Relaxed structures from a DFT study of an O vacancy in a stack of monoclinic HfO2(010) between Mo(110) electrodes with 5.6 more O per nm²

They can include metastable forms and reference structures, such as a clean host or a free molecule. Learned potentials proposed many of the starting structures, and made any amorphous part.

A periodic cell (Hf56Mo75O123, net moment 1 μB), relaxed in r2SCAN:
254
Lattice="10.59 0 0 -1.6816 10.0883 0 -0.1836 -0.7258 30.254" pbc="T T T"
Mo 4.957 2.476 0.049
Mo 7.846 5.639 0.011
Mo 7.543 0.482 0.108
Mo 7.611 3.081 0.087
Mo -0.235 3.836 0.122
Mo -0.078 6.454 0.067
Mo 8.088 8.349 0.081
Mo 0.162 9.116 0.116
Mo 6.156 1.379 2.143
Mo 3.736 3.432 2.139
Mo 3.974 6.118 2.122
Mo 4.207 8.782 2.114
Mo 0.75 0.041 2.173
Mo 3.456 0.715 2.163
Mo 8.936 2.089 2.24
Mo 1.003 2.71 2.173
Mo 6.427 4.101 2.24
Mo 9.113 4.772 2.243
Mo 1.276 5.443 2.218
Mo 6.643 6.775 2.212
Mo -1.2 7.416 2.225
Mo 1.506 8.097 2.204
Mo 6.965 9.488 2.155
Mo 7.395 0.404 4.385
Mo 10.095 1.066 4.396
Mo 2.237 1.748 4.382
Mo 4.929 2.414 4.37
Mo 7.647 3.095 4.386
Mo -0.217 3.766 4.433
Mo 2.499 4.455 4.383
Mo 5.177 5.103 4.403
Mo 7.909 5.776 4.431
Mo 0.034 6.444 4.436
Mo 2.758 7.137 4.401
Mo 5.459 7.794 4.389
Mo 8.178 8.47 4.43
Mo 0.289 9.131 4.418
Mo 3.009 9.807 4.365
Mo 6.19 1.384 6.517
Mo 1.052 2.768 6.543
Mo 0.76 0.035 6.649
Mo 3.486 0.746 6.591
Mo 8.904 2.062 6.609
Mo 3.717 3.441 6.642
Mo 6.393 4.09 6.563
Mo 9.159 4.771 6.626
Mo 6.664 6.778 6.622
Mo 1.512 8.138 6.627
Mo 4.236 8.813 6.61
Mo 6.946 9.448 6.624
Mo 1.261 5.463 6.667
Mo 3.955 6.131 6.66
Mo -1.211 7.425 6.687
Mo 3.048 9.846 8.646
Mo 10.193 1.292 8.674
Mo 5.019 2.371 8.72
Mo 7.579 2.946 8.689
Mo 7.853 5.629 8.736
Mo 0.24 9.191 8.737
Mo 7.387 0.388 8.837
Mo 2.237 1.732 8.788
Mo 2.41 4.304 8.825
Mo 5.271 5.103 8.836
Mo 5.446 7.783 8.844
Mo -0.203 3.898 8.862
Mo 0.069 6.54 8.939
Mo 2.691 7.239 8.885
Mo 7.994 8.435 8.911
O 9.315 0.091 9.988
O 3.549 5.45 10.066
O 9.42 5.409 10.21
O -0.949 8.129 10.256
O 4.064 7.908 10.55
O 2.132 0.25 10.633
O -0.248 2.528 10.551
O 2.393 2.9 10.554
O 6.527 5.273 10.617
O 6.802 7.864 10.593
O 5.002 2.792 10.698
O 7.758 2.943 10.692
O 1.361 7.112 10.663
O 7.01 0.368 10.948
Hf 8.798 1.415 11.535
Hf 3.654 1.473 11.497
Hf 8.063 6.437 11.515
Hf 2.926 6.449 11.738
Hf 0.299 8.673 11.895
Hf 0.971 3.43 11.966
Hf 6.338 3.639 11.981
Hf 5.472 8.738 11.977
O 2.077 9.711 12.493
O 2.619 4.685 12.639
O 8.88 -0.303 12.698
O 7.977 4.809 12.747
O -1.17 7.353 12.899
O -0.407 2.244 13.065
O 2.258 2.195 13.061
O 4.894 2.289 13.125
O 6.767 7.305 13.128
O 4.124 7.38 13.106
O 7.553 2.297 13.161
O 1.497 7.353 13.184
O 0.075 4.75 13.326
O 5.306 4.819 13.362
O -0.644 9.756 13.409
O 6.3 -0.308 13.575
Hf 3.677 3.694 14.114
Hf 8.976 3.696 14.112
Hf 8.174 8.707 14.072
Hf 2.869 8.776 14.162
Hf 0.162 6.439 14.531
Hf 0.979 1.364 14.574
Hf 6.273 1.439 14.593
Hf 5.473 6.473 14.575
O 9.858 0.338 15.235
O 4.498 0.405 15.24
O 3.718 5.415 15.244
O 9.041 5.402 15.251
O 2.404 2.803 15.589
O 7.716 2.826 15.639
O -1.036 7.835 15.65
O 6.902 7.867 15.624
O -0.228 2.803 15.684
O 5.047 2.846 15.722
O 1.601 7.867 15.658
O 4.244 7.855 15.713
O 1.085 5.402 16.02
O 6.387 5.405 16.045
O 1.889 0.37 16.093
O 7.185 0.395 16.116
Hf 8.945 1.42 16.71
Hf 3.63 1.45 16.736
Hf 2.817 6.471 16.718
Hf 8.117 6.473 16.707
Hf 1.055 3.68 17.139
Hf 0.234 8.703 17.142
Hf 6.359 3.683 17.16
Hf 5.537 8.726 17.155
O 3.65 -0.305 17.821
O 8.961 -0.313 17.825
O 2.792 4.738 17.838
O 8.092 4.75 17.841
O -0.366 2.294 18.202
O 4.926 2.295 18.224
O -1.188 7.331 18.195
O 4.094 7.332 18.22
O 2.277 2.302 18.277
O 7.58 2.298 18.281
O 1.452 7.333 18.295
O 6.751 7.333 18.282
O 5.432 4.748 18.65
O 1.022 -0.328 18.673
O 6.305 -0.32 18.671
O 0.163 4.734 18.652
Hf 3.712 3.7 19.316
Hf 9.003 3.69 19.299
Hf 2.877 8.744 19.288
Hf 8.178 8.725 19.307
Hf 1.002 1.407 19.731
Hf 6.306 1.426 19.743
Hf 5.466 6.477 19.747
Hf 0.177 6.457 19.759
O 4.559 0.374 20.425
O 9.858 0.371 20.413
O 9.057 5.41 20.442
O 3.748 5.398 20.503
O 2.434 2.824 20.799
O 7.73 2.818 20.779
O 1.606 7.876 20.795
O 6.891 7.871 20.79
O -0.223 2.808 20.854
O 5.084 2.813 20.864
O -1.038 7.856 20.871
O 4.24 7.866 20.878
O 7.212 0.376 21.246
O 6.41 5.415 21.2
O 1.912 0.398 21.267
O 1.148 5.412 21.273
Hf 3.662 1.427 21.895
Hf 8.942 1.425 21.902
Hf 8.107 6.487 21.902
Hf 2.815 6.563 21.887
Hf 1.021 3.639 22.291
Hf 6.364 3.691 22.311
Hf 0.227 8.74 22.357
Hf 5.522 8.734 22.35
O 8.941 -0.297 23.028
O 8.082 4.756 23.005
O 3.633 -0.28 23.059
O -0.348 2.277 23.371
O 4.939 2.279 23.371
O 7.581 2.302 23.411
O 1.45 7.335 23.419
O 6.725 7.334 23.43
O -1.198 7.371 23.387
O 4.064 7.356 23.407
O 2.313 2.448 23.464
O 5.327 4.768 23.716
O 1.034 -0.272 23.847
O 6.27 -0.304 23.819
O 0.22 4.731 23.796
Hf 3.744 3.636 24.546
Hf 9.018 3.7 24.47
Hf 2.876 8.773 24.549
Hf 8.2 8.759 24.491
Hf 6.292 1.439 24.91
Hf 0.188 6.444 24.92
Hf 5.451 6.461 24.919
Hf 1.038 1.415 25.016
O 3.675 5.386 25.549
O 9.035 5.43 25.565
O 9.975 0.333 25.692
O 4.625 0.373 25.735
O 7.686 2.873 25.877
O 1.605 7.807 25.91
O 6.939 7.869 25.903
O -0.259 2.822 25.991
O 5.068 2.847 25.979
O 2.39 2.87 25.998
O -1.009 7.867 26.068
O 7.316 0.324 26.242
O 4.265 7.769 26.159
O 1.028 5.414 26.449
O 6.397 5.45 26.352
O 2.09 0.364 26.469
Hf 8.876 1.517 27.044
Hf 2.789 6.36 27.136
Hf 8.172 6.516 27.121
Hf 3.677 1.66 27.179
Hf 5.689 8.754 27.387
Hf 6.424 3.756 27.534
Hf 0.307 8.649 27.459
Hf 0.852 3.629 27.627
O 8.069 4.843 28.213
O 7.373 2.176 28.302
O 8.703 -0.097 28.375
O 1.99 7.792 28.42
O -0.479 2.232 28.496
O 2.155 2.339 28.515
O 4.716 3.054 28.48
O 2.15 4.935 28.54
O 6.802 7.371 28.466
O -0.879 7.199 28.601
O 3.941 0.46 28.824
O 4.218 6.059 28.807
O 1.077 -0.27 28.924
O 4.486 8.789 29.022
Mo 9.905 0.375 30.079
Mo 2.083 1.01 30.224
Mo 2.179 3.657 30.249
Mo 5.004 4.446 30.163
Mo 2.472 6.34 30.175
Mo 5.376 7.063 30.177
Mo 2.646 8.982 30.185

A periodic cell (Hf56Mo75O123), relaxed in r2SCAN:
254
Lattice="10.59 0 0 -1.6816 10.0883 0 -0.1836 -0.7258 30.254" pbc="T T T"
Mo 4.971 2.486 0.043
Mo 7.856 5.643 0.002
Mo 7.558 0.494 0.098
Mo 7.628 3.089 0.085
Mo -0.213 3.836 0.12
Mo -0.068 6.459 0.064
Mo 8.114 8.346 0.053
Mo 0.189 9.114 0.107
Mo 6.173 1.387 2.143
Mo 3.746 3.438 2.132
Mo 3.989 6.124 2.119
Mo 4.221 8.79 2.11
Mo 6.983 9.495 2.144
Mo 0.768 0.046 2.153
Mo 3.477 0.723 2.164
Mo 8.955 2.094 2.234
Mo 1.019 2.718 2.171
Mo 6.443 4.108 2.237
Mo 9.13 4.778 2.239
Mo 1.291 5.448 2.215
Mo 6.659 6.786 2.207
Mo -1.184 7.422 2.218
Mo 1.523 8.103 2.2
Mo 7.412 0.411 4.38
Mo 10.11 1.072 4.393
Mo 2.25 1.752 4.377
Mo 4.946 2.421 4.367
Mo 7.662 3.102 4.383
Mo -0.201 3.77 4.426
Mo 2.513 4.461 4.381
Mo 5.19 5.109 4.398
Mo 7.924 5.782 4.428
Mo 0.047 6.449 4.432
Mo 2.772 7.143 4.397
Mo 5.476 7.8 4.384
Mo 8.193 8.477 4.423
Mo 0.302 9.137 4.413
Mo 3.024 9.813 4.361
Mo 6.205 1.388 6.513
Mo 1.064 2.772 6.54
Mo 0.774 0.04 6.646
Mo 3.5 0.751 6.585
Mo 8.919 2.068 6.606
Mo 3.73 3.444 6.64
Mo 6.406 4.094 6.561
Mo 9.17 4.778 6.625
Mo 6.676 6.782 6.617
Mo 1.525 8.141 6.622
Mo 4.249 8.819 6.607
Mo 6.96 9.45 6.621
Mo 1.274 5.466 6.662
Mo 3.969 6.135 6.657
Mo -1.197 7.431 6.682
Mo 3.062 9.846 8.639
Mo 10.206 1.297 8.674
Mo 5.03 2.374 8.718
Mo 7.585 2.948 8.692
Mo 7.865 5.633 8.735
Mo 0.259 9.197 8.732
Mo 7.406 0.392 8.834
Mo 2.249 1.735 8.786
Mo 2.417 4.311 8.822
Mo 5.281 5.109 8.835
Mo 5.457 7.781 8.848
Mo -0.197 3.905 8.861
Mo 0.08 6.548 8.942
Mo 2.704 7.24 8.885
Mo 8.007 8.437 8.906
O 9.327 0.093 9.983
O 3.556 5.453 10.063
O 9.425 5.419 10.209
O -0.921 8.136 10.227
O -0.246 2.533 10.544
O 2.395 2.906 10.544
O 4.075 7.908 10.54
O 2.139 0.255 10.626
O 6.527 5.267 10.611
O 6.811 7.861 10.584
O 5.004 2.782 10.694
O 7.759 2.94 10.689
O 1.374 7.11 10.653
O 7.019 0.362 10.937
Hf 8.803 1.413 11.54
Hf 3.651 1.476 11.509
Hf 8.055 6.424 11.533
Hf 2.93 6.444 11.746
Hf 0.303 8.675 11.898
Hf 0.972 3.428 11.972
Hf 6.335 3.629 11.989
Hf 5.477 8.737 11.983
O 2.08 9.709 12.487
O 2.62 4.681 12.636
O 7.973 4.798 12.746
O 7.202 9.78 12.693
O -1.17 7.354 12.882
O -0.405 2.239 13.058
O 2.259 2.19 13.053
O 4.896 2.286 13.121
O 6.767 7.301 13.122
O 4.128 7.379 13.099
O 7.554 2.29 13.157
O 1.497 7.351 13.175
O 0.075 4.747 13.317
O 5.306 4.817 13.355
O -0.64 9.753 13.402
O 6.302 -0.31 13.569
Hf 3.681 3.689 14.127
Hf 8.981 3.687 14.122
Hf 8.178 8.701 14.079
Hf 2.872 8.77 14.168
Hf 0.165 6.435 14.537
Hf 0.983 1.358 14.582
Hf 6.274 1.434 14.602
Hf 5.474 6.468 14.583
O 9.859 0.333 15.232
O 4.5 0.4 15.236
O 3.717 5.415 15.237
O 9.04 5.401 15.241
O 2.404 2.791 15.581
O 7.717 2.817 15.634
O -1.035 7.83 15.641
O 6.901 7.859 15.617
O -0.228 2.798 15.675
O 5.047 2.842 15.718
O 1.599 7.859 15.651
O 4.243 7.851 15.708
O 1.083 5.394 16.013
O 6.385 5.396 16.041
O 1.891 0.358 16.088
O 7.181 0.388 16.116
Hf 3.628 1.434 16.749
Hf 8.943 1.414 16.717
Hf 2.813 6.467 16.725
Hf 8.115 6.466 16.713
Hf 1.052 3.674 17.145
Hf 6.36 3.676 17.17
Hf 0.232 8.698 17.156
Hf 5.529 8.722 17.166
O 3.65 -0.321 17.831
O 8.955 -0.32 17.822
O 2.795 4.722 17.818
O 8.098 4.736 17.829
O -0.367 2.288 18.192
O 4.927 2.281 18.218
O -1.193 7.329 18.187
O 4.09 7.325 18.215
O 2.272 2.292 18.265
O 7.581 2.288 18.282
O 1.449 7.319 18.29
O 6.747 7.326 18.277
O 5.438 4.736 18.65
O 1.013 -0.33 18.668
O 6.303 -0.337 18.681
O 0.165 4.728 18.65
Hf 3.708 3.689 19.315
Hf 9.008 3.681 19.311
Hf 2.871 8.715 19.324
Hf 8.174 8.72 19.311
Hf 0.996 1.41 19.744
Hf 6.301 1.413 19.749
Hf 0.175 6.454 19.767
Hf 5.452 6.474 19.751
O 4.557 0.36 20.43
O 9.851 0.365 20.414
O 9.031 5.414 20.424
O 3.723 5.4 20.455
O 2.429 2.796 20.778
O 7.722 2.816 20.782
O 1.593 7.844 20.803
O 6.884 7.866 20.788
O -0.222 2.805 20.852
O 5.078 2.803 20.856
O 4.24 7.845 20.892
O -1.052 7.85 20.869
O 7.208 0.373 21.25
O 6.38 5.417 21.215
O 1.907 0.376 21.259
O 1.106 5.404 21.271
Hf 3.647 1.424 21.895
Hf 8.943 1.431 21.901
Hf 2.806 6.451 21.945
Hf 8.095 6.48 21.898
Hf 1.065 3.665 22.332
Hf 6.344 3.687 22.313
Hf 0.23 8.723 22.344
Hf 5.505 8.729 22.349
O 8.932 -0.299 23.026
O 8.071 4.749 22.994
O 3.626 -0.286 23.053
O -0.364 2.263 23.388
O 4.906 2.302 23.37
O 7.561 2.3 23.415
O 1.438 7.337 23.432
O 4.06 7.347 23.433
O 6.718 7.334 23.435
O -1.209 7.355 23.386
O 2.281 2.348 23.475
O 6.252 -0.3 23.819
O 0.171 4.724 23.805
O 5.362 4.761 23.762
O 1.026 -0.299 23.854
Hf 3.654 3.719 24.428
Hf 8.998 3.693 24.454
Hf 2.866 8.773 24.532
Hf 8.188 8.757 24.475
Hf 6.259 1.458 24.91
Hf 0.177 6.434 24.907
Hf 5.444 6.46 24.926
Hf 1.025 1.409 24.993
O 3.691 5.38 25.592
O 9.017 5.425 25.569
O 9.96 0.32 25.699
O 4.61 0.365 25.738
O 7.68 2.875 25.885
O 1.601 7.806 25.919
O 6.932 7.872 25.908
O -0.272 2.817 25.991
O 5.079 2.834 26.007
O 2.374 2.886 25.985
O -1.017 7.854 26.081
O 4.257 7.773 26.182
O 7.299 0.34 26.253
O 6.395 5.466 26.385
O 2.088 0.368 26.468
O 1.021 5.418 26.45
Hf 8.875 1.52 27.036
Hf 3.68 1.686 27.138
Hf 2.784 6.37 27.126
Hf 8.159 6.505 27.112
Hf 0.301 8.659 27.425
Hf 5.684 8.764 27.37
Hf 6.411 3.743 27.507
Hf 0.867 3.62 27.587
O 8.07 4.839 28.22
O 7.385 2.19 28.317
O 8.7 -0.09 28.387
O 1.97 7.804 28.444
O -0.463 2.229 28.495
O 2.162 2.35 28.512
O 4.718 3.066 28.501
O 2.149 4.942 28.537
O 6.8 7.382 28.477
O -0.894 7.21 28.644
O 3.933 0.488 28.834
O 4.216 6.07 28.822
O 1.101 -0.27 28.922
O 4.493 8.796 29.027
Mo 9.923 0.385 30.07
Mo 2.129 1.006 30.197
Mo 2.182 3.665 30.232
Mo 5.013 4.465 30.167
Mo 2.478 6.348 30.165
Mo 5.39 7.073 30.171
Mo 2.663 9.004 30.183

A periodic cell (Hf56Mo75O123), relaxed in HSE06:
254
Lattice="10.59 0 0 -1.6816 10.0883 0 -0.1836 -0.7258 30.254" pbc="T T T"
Mo 7.855 5.656 0.029
Mo 7.586 0.5 0.115
Mo 4.967 2.496 0.075
Mo 7.632 3.09 0.107
Mo -0.185 3.839 0.149
Mo -0.065 6.481 0.095
Mo 8.102 8.329 0.077
Mo 0.176 9.132 0.141
Mo 3.751 3.442 2.14
Mo 3.998 6.122 2.13
Mo 4.219 8.794 2.118
Mo 6.989 9.498 2.148
Mo 0.773 0.049 2.162
Mo 3.479 0.723 2.177
Mo 6.174 1.39 2.151
Mo 8.959 2.093 2.246
Mo 1.016 2.717 2.192
Mo 9.136 4.779 2.243
Mo 1.297 5.455 2.231
Mo 6.658 6.785 2.228
Mo -1.177 7.417 2.226
Mo 1.524 8.101 2.215
Mo 6.456 4.104 2.251
Mo 7.412 0.412 4.387
Mo 10.103 1.074 4.394
Mo 2.251 1.756 4.385
Mo 4.95 2.423 4.368
Mo 7.664 3.109 4.377
Mo -0.199 3.766 4.428
Mo 2.514 4.468 4.382
Mo 5.191 5.105 4.401
Mo 7.931 5.78 4.428
Mo 0.047 6.447 4.43
Mo 2.779 7.152 4.4
Mo 5.481 7.798 4.384
Mo 8.2 8.479 4.428
Mo 0.302 9.135 4.416
Mo 3.027 9.813 4.356
Mo 6.21 1.389 6.499
Mo 1.069 2.766 6.531
Mo 0.775 0.041 6.649
Mo 3.51 0.752 6.581
Mo 8.92 2.071 6.601
Mo 3.738 3.441 6.635
Mo 6.411 4.095 6.555
Mo 9.177 4.781 6.619
Mo 1.286 5.459 6.642
Mo 6.677 6.781 6.602
Mo 1.529 8.142 6.613
Mo 4.247 8.827 6.609
Mo 6.961 9.449 6.616
Mo 3.978 6.131 6.651
Mo -1.192 7.431 6.668
Mo 3.072 9.848 8.612
Mo 10.184 1.307 8.654
Mo 5.042 2.376 8.7
Mo 7.582 2.945 8.68
Mo 7.869 5.632 8.712
Mo 0.268 9.201 8.698
Mo 7.422 0.409 8.811
Mo 2.253 1.745 8.762
Mo -0.201 3.908 8.829
Mo 2.433 4.307 8.79
Mo 5.284 5.11 8.817
Mo 5.474 7.771 8.831
Mo 0.085 6.563 8.922
Mo 2.702 7.236 8.865
Mo 7.997 8.435 8.883
O 9.315 0.083 9.944
O 3.556 5.464 10.023
O 9.427 5.431 10.162
O -0.899 8.138 10.161
O -0.254 2.532 10.513
O 2.385 2.911 10.518
O 4.073 7.913 10.495
O 2.145 0.255 10.592
O 6.535 5.268 10.572
O 1.377 7.106 10.62
O 6.807 7.86 10.557
O 4.996 2.783 10.669
O 7.749 2.944 10.671
O 7.027 0.364 10.906
Hf 8.794 1.416 11.506
Hf 3.637 1.483 11.48
Hf 8.045 6.417 11.507
Hf 2.929 6.445 11.714
Hf 0.963 3.435 11.94
Hf 0.304 8.681 11.866
Hf 6.328 3.629 11.964
Hf 5.478 8.745 11.953
O 2.062 9.717 12.473
O 2.611 4.688 12.612
O 8.874 -0.304 12.671
O 7.961 4.8 12.725
O -1.177 7.366 12.844
O -0.411 2.25 13.033
O 2.249 2.204 13.031
O 4.887 2.297 13.102
O 7.546 2.299 13.138
O 6.762 7.309 13.1
O 1.491 7.359 13.149
O 4.123 7.386 13.07
O 0.063 4.748 13.298
O 5.293 4.822 13.332
O -0.652 9.757 13.375
O 6.287 -0.306 13.541
Hf 3.675 3.695 14.108
Hf 8.976 3.689 14.104
Hf 8.176 8.707 14.056
Hf 2.869 8.774 14.148
Hf 0.163 6.433 14.52
Hf 0.978 1.358 14.562
Hf 6.268 1.432 14.585
Hf 5.47 6.468 14.564
O 9.863 0.332 15.219
O 4.506 0.396 15.23
O 3.72 5.416 15.225
O 9.042 5.401 15.228
O 2.402 2.785 15.568
O 7.715 2.811 15.622
O -1.036 7.823 15.624
O 1.598 7.852 15.637
O 6.9 7.852 15.603
O -0.23 2.79 15.663
O 5.045 2.835 15.706
O 4.242 7.844 15.694
O 1.086 5.394 15.998
O 6.388 5.396 16.026
O 1.895 0.357 16.069
O 7.187 0.386 16.097
Hf 3.623 1.433 16.739
Hf 8.939 1.412 16.708
Hf 2.809 6.465 16.716
Hf 8.11 6.464 16.703
Hf 1.05 3.676 17.137
Hf 0.23 8.702 17.146
Hf 6.357 3.68 17.161
Hf 5.527 8.724 17.157
O 3.637 -0.318 17.83
O 8.943 -0.318 17.821
O 2.784 4.724 17.816
O 8.087 4.738 17.827
O -0.372 2.296 18.189
O 4.921 2.289 18.214
O -1.199 7.338 18.181
O 4.084 7.333 18.21
O 2.266 2.299 18.261
O 7.574 2.296 18.278
O 1.443 7.327 18.287
O 6.74 7.334 18.273
O 0.154 4.73 18.644
O 5.427 4.737 18.644
O 1 -0.327 18.659
O 6.291 -0.334 18.671
Hf 3.704 3.691 19.316
Hf 9.005 3.684 19.311
Hf 2.868 8.718 19.323
Hf 8.171 8.723 19.311
Hf 0.992 1.408 19.746
Hf 6.297 1.411 19.749
Hf 0.171 6.452 19.767
Hf 5.449 6.471 19.752
O 4.562 0.359 20.436
O 9.856 0.363 20.422
O 9.035 5.412 20.431
O 3.726 5.401 20.459
O 2.427 2.788 20.782
O 7.721 2.808 20.786
O 1.593 7.835 20.809
O 6.884 7.858 20.793
O -0.223 2.797 20.86
O 5.076 2.795 20.862
O -1.052 7.842 20.876
O 4.24 7.838 20.898
O 6.385 5.415 21.218
O 1.912 0.372 21.26
O 7.212 0.371 21.252
O 1.108 5.403 21.275
Hf 3.643 1.421 21.903
Hf 8.939 1.428 21.912
Hf 8.092 6.476 21.908
Hf 2.803 6.447 21.952
Hf 1.061 3.667 22.344
Hf 6.343 3.688 22.322
Hf 0.23 8.724 22.356
Hf 5.504 8.731 22.358
O 8.925 -0.299 23.041
O 8.063 4.748 23.011
O 3.619 -0.288 23.067
O -0.37 2.271 23.405
O 4.901 2.306 23.384
O 7.556 2.306 23.427
O 1.434 7.342 23.45
O 6.714 7.341 23.449
O -1.212 7.361 23.403
O 4.056 7.352 23.446
O 2.274 2.35 23.486
O 6.245 -0.302 23.834
O 0.162 4.724 23.819
O 5.356 4.759 23.774
O 1.02 -0.3 23.87
Hf 3.652 3.717 24.44
Hf 8.996 3.693 24.475
Hf 2.863 8.773 24.549
Hf 8.186 8.76 24.493
Hf 6.256 1.453 24.93
Hf 0.175 6.429 24.931
Hf 5.44 6.455 24.941
Hf 1.024 1.403 25.018
O 3.7 5.372 25.613
O 9.023 5.423 25.596
O 9.963 0.319 25.72
O 4.613 0.362 25.761
O 7.68 2.865 25.905
O 1.604 7.796 25.946
O 6.93 7.87 25.931
O -0.273 2.809 26.027
O 5.078 2.824 26.036
O 2.38 2.866 25.999
O -1.014 7.843 26.12
O 4.26 7.762 26.204
O 7.297 0.341 26.282
O 6.401 5.465 26.403
O 2.094 0.356 26.497
O 1.024 5.413 26.479
Hf 8.871 1.515 27.068
Hf 2.786 6.358 27.149
Hf 8.146 6.502 27.136
Hf 3.673 1.687 27.165
Hf 5.679 8.762 27.4
Hf 6.404 3.743 27.537
Hf 0.31 8.648 27.465
Hf 0.855 3.625 27.632
O 7.402 2.213 28.348
O 8.046 4.851 28.257
O 8.683 -0.09 28.419
O -0.458 2.196 28.542
O 2.16 2.356 28.539
O 4.721 3.058 28.536
O 6.796 7.39 28.504
O 2.001 7.791 28.471
O 2.165 4.932 28.563
O -0.887 7.222 28.702
O 3.909 0.496 28.893
O 4.221 6.057 28.876
O 1.118 -0.27 28.958
O 4.506 8.791 29.075
Mo 9.925 0.403 30.079
Mo 2.149 1.013 30.209
Mo 2.163 3.663 30.247
Mo 5.015 4.483 30.195
Mo 2.472 6.357 30.173
Mo 5.402 7.074 30.196
Mo 2.663 9.001 30.21
